Relaxed structures: P42/mnm ZnF2(110) on I41/amd ZrSiO4(100)

2 cells of ZnF2(110) on 1 of ZrSiO4(100), with [001] along [001]; the film is strained by −0.3% and −4.4% in the plane and +2.3% along its normal. The learned potential PET-MAD placed the film on the substrate, for up to three pairs of terminations. DFT then relaxed up to 6 Å on each side of the interface, with the rest of the substrate held and the rest of the film rigid, and the same atoms of each slab alone.

The strained slab of P42/mnm ZnF2(110) alone (48 F and 24 Zn atoms), relaxed in r2SCAN+rVV10:
72
Lattice="5.9897 0 0 0 6.6055 0 0 0 33.6" pbc="T T F"
F 0.006 0.218 6.987
F 3 0.211 6.988
F 1.508 2.355 8.081
F 4.5 2.357 8.075
Zn 1.504 0.286 8.181
Zn 4.498 0.287 8.18
F 1.503 4.834 8.331
F 4.501 4.836 8.332
Zn 0.008 3.568 8.44
Zn 3.004 3.574 8.439
F 0.006 0.357 9.641
F 3.001 0.355 9.643
F 0.005 3.476 10.406
F 3.002 3.474 10.405
Zn 0.006 0.247 11.662
Zn 3.001 0.245 11.663
F 1.504 5.524 11.662
F 4.499 5.524 11.662
F 1.504 1.553 11.767
F 4.497 1.554 11.767
Zn 1.504 3.537 11.76
Zn 4.498 3.538 11.76
F 0.006 3.547 13.067
F 3 3.547 13.067
F 0.006 0.241 13.75
F 3.001 0.241 13.75
Zn 1.503 0.243 15.103
Zn 4.498 0.243 15.103
F 1.504 2.234 15.1
F 4.499 2.234 15.1
Zn 0.006 3.546 15.103
Zn 3.001 3.546 15.103
F 1.503 4.857 15.105
F 4.497 4.857 15.105
F 0.006 0.245 16.455
F 3 0.245 16.455
F 0.006 3.543 17.139
F 3.001 3.543 17.139
Zn 0.006 0.243 18.491
Zn 3.001 0.243 18.491
F 1.503 1.555 18.494
F 4.497 1.555 18.494
Zn 1.503 3.546 18.491
Zn 4.498 3.546 18.491
F 1.504 5.537 18.489
F 4.499 5.537 18.489
F 0.006 3.547 19.844
F 3 3.547 19.844
F 0.006 0.241 20.528
F 3.001 0.241 20.528
Zn 1.503 0.244 21.833
Zn 4.498 0.244 21.833
F 1.501 2.229 21.863
F 4.495 2.229 21.863
Zn 0.003 3.545 21.932
Zn 2.997 3.545 21.932
F 1.5 4.865 21.891
F 4.495 4.865 21.891
F 0.006 0.26 23.19
F 3.001 0.26 23.19
F 0.007 3.516 23.954
F 3.002 3.516 23.954
Zn 0.01 0.236 25.16
Zn 3.005 0.236 25.16
F 1.507 1.473 25.432
F 4.502 1.473 25.432
Zn 1.505 3.534 25.418
Zn 4.5 3.534 25.418
F 1.509 5.593 25.363
F 4.503 5.593 25.363
F 0.007 3.559 26.613
F 3.002 3.559 26.613
